Relaxed surfaces of VMg4O5 (I4/mmm)

Miller indices refer to the conventional cell with roughly a = 3.0 Å, c = 21.1 Å. A slab's termination, or an adsorbate's site, needn't be the most stable one. Unless it was free, the lattice is the bulk crystal's, which may come from another functional.

A (001) slab (8 Mg, 10 O and 2 V atoms), relaxed in r2SCAN+U with the first 4 atoms held:
20
Lattice="4.2364 0 0 0 4.2364 0 0 0 23.0006" pbc="T T F"
Mg 0 0 11.478
O 2.118 0 11.482
O 0 2.118 11.482
Mg 2.118 2.118 11.478
Mg 0 0 7.316
O 2.118 0 7.272
O 0 2.118 7.272
Mg 2.118 2.118 7.316
O 0 0 9.39
Mg 2.118 0 9.384
Mg 0 2.118 9.384
O 2.118 2.118 9.39
O 0 0 13.564
Mg 2.118 0 13.586
Mg 0 2.118 13.586
O 2.118 2.118 13.564
V 0 0 15.699
O 2.118 0 15.659
O 0 2.118 15.659
V 2.118 2.118 15.699

A (110) slab (24 Mg, 30 O and 6 V atoms), relaxed in r2SCAN+U:
60
Lattice="4.2364 0 0 -2.1182 10.574 0 0 0 25.1511" pbc="T T F"
O 0 0 7.178
V 2.118 0 7.275
Mg 0 2.145 7.323
O 2.118 2.176 7.301
O 0 4.242 7.299
Mg 2.118 4.247 7.346
Mg 0 6.327 7.346
O 2.118 6.332 7.299
O 0 8.398 7.301
Mg 2.118 8.429 7.323
V 0 0 9.351
O 2.118 0 9.374
Mg 2.118 2.134 9.403
O 0 2.153 9.413
Mg 0 4.241 9.419
O 2.118 4.24 9.431
O 0 6.334 9.431
Mg 2.118 6.333 9.419
Mg 0 8.44 9.403
O 2.118 8.421 9.413
O 0 0 11.498
V 2.118 0 11.517
Mg 0 2.127 11.518
O 2.118 2.152 11.519
O 0 4.234 11.524
Mg 2.118 4.24 11.525
Mg 0 6.334 11.525
O 2.118 6.34 11.524
O 0 8.422 11.519
Mg 2.118 8.447 11.518
V 0 0 13.633
Mg 2.118 2.126 13.633
O 0 2.151 13.632
Mg 0 4.24 13.626
O 2.118 4.234 13.627
O 0 6.34 13.627
Mg 2.118 6.334 13.626
Mg 0 8.448 13.633
O 2.118 8.422 13.632
O 2.118 0 13.653
Mg 0 2.133 15.748
O 2.118 2.152 15.738
O 0 4.24 15.721
Mg 2.118 4.241 15.733
Mg 0 6.333 15.733
O 2.118 6.334 15.721
O 0 8.422 15.738
Mg 2.118 8.441 15.748
O 0 0 15.777
V 2.118 0 15.8
Mg 2.118 2.143 17.828
O 0 2.174 17.85
Mg 0 4.247 17.806
Mg 2.118 6.327 17.806
Mg 0 8.431 17.828
O 2.118 8.4 17.85
V 0 0 17.877
O 2.118 4.242 17.852
O 0 6.332 17.852
O 2.118 0 17.973

A (001) slab (8 Mg, 10 O and 2 V atoms), relaxed in r2SCAN+U with the first 4 atoms held:
20
Lattice="4.2364 0 0 0 4.2364 0 0 0 23.0546" pbc="T T F"
O 0 0 11.456
Mg 2.118 0 11.482
Mg 0 2.118 11.482
O 2.118 2.118 11.456
O 0 0 7.259
Mg 2.118 0 7.305
Mg 0 2.118 7.305
O 2.118 2.118 7.259
Mg 0 0 9.369
O 2.118 0 9.38
O 0 2.118 9.38
Mg 2.118 2.118 9.369
V 0 0 13.621
O 2.118 0 13.608
O 0 2.118 13.608
V 2.118 2.118 13.621
Mg 2.118 0 15.714
Mg 0 2.118 15.714
O 0 0 15.792
O 2.118 2.118 15.792

A (112) slab (24 Mg, 30 O and 6 V atoms), relaxed in r2SCAN+U with the first 24 atoms held:
60
Lattice="4.2364 0 0 0 10.784 0 0 0 26.6027" pbc="T T F"
O 0 1.248 11.015
V 2.118 1.248 11.015
Mg 0 9.94 11.434
O 2.118 9.915 11.439
O 0 7.876 11.847
Mg 2.118 7.872 11.848
Mg 0 5.825 12.258
O 2.118 5.82 12.259
O 0 3.781 12.668
Mg 2.118 3.756 12.673
V 0 1.664 13.092
O 2.118 1.664 13.092
O 0 10.331 13.516
Mg 2.118 10.356 13.511
Mg 0 8.288 13.925
O 2.118 8.292 13.924
O 0 6.236 14.336
Mg 2.118 6.241 14.335
Mg 0 4.172 14.75
O 2.118 4.197 14.745
O 0 2.08 15.169
V 2.118 2.08 15.169
O 2.118 10.747 15.593
Mg 0 10.773 15.588
O 2.118 8.907 7.284
Mg 0 8.868 7.362
O 0 6.938 7.76
Mg 2.118 6.967 7.792
O 2.118 4.954 8.149
Mg 0 4.976 8.198
O 0 2.973 8.551
Mg 2.118 2.962 8.593
V 0 0.933 8.942
O 2.118 0.925 8.888
Mg 2.118 9.602 9.228
O 0 9.539 9.315
Mg 0 7.453 9.816
O 2.118 7.451 9.812
O 0 5.396 10.231
Mg 2.118 5.41 10.22
Mg 0 3.351 10.632
O 2.118 3.367 10.632
O 0 8.703 15.961
Mg 2.118 8.7 15.967
Mg 0 6.664 16.377
O 2.118 6.659 16.37
O 0 4.615 16.795
Mg 2.118 4.606 16.802
O 2.118 2.42 17.374
V 0 2.479 17.387
O 0 0.325 17.647
Mg 2.118 0.319 17.601
Mg 0 9.111 18.008
O 2.118 9.116 18.046
O 0 7.119 18.448
Mg 2.118 7.119 18.401
Mg 0 5.124 18.826
O 2.118 5.147 18.842
V 2.118 3.171 19.323
O 0 3.226 19.396
